Relaxed crystal structures

Ra3Ta4O12 (Im-3m), relaxed in r2SCAN:
{"group": "Im-3m", "cell": {"a": 8.16}, "sites": [["Ra", "6b", 0, 0.5, 0.5], ["Ta", "8c", 0.25, 0.25, 0.25], ["O", "24h", 0, 0.2528, 0.2528]]}
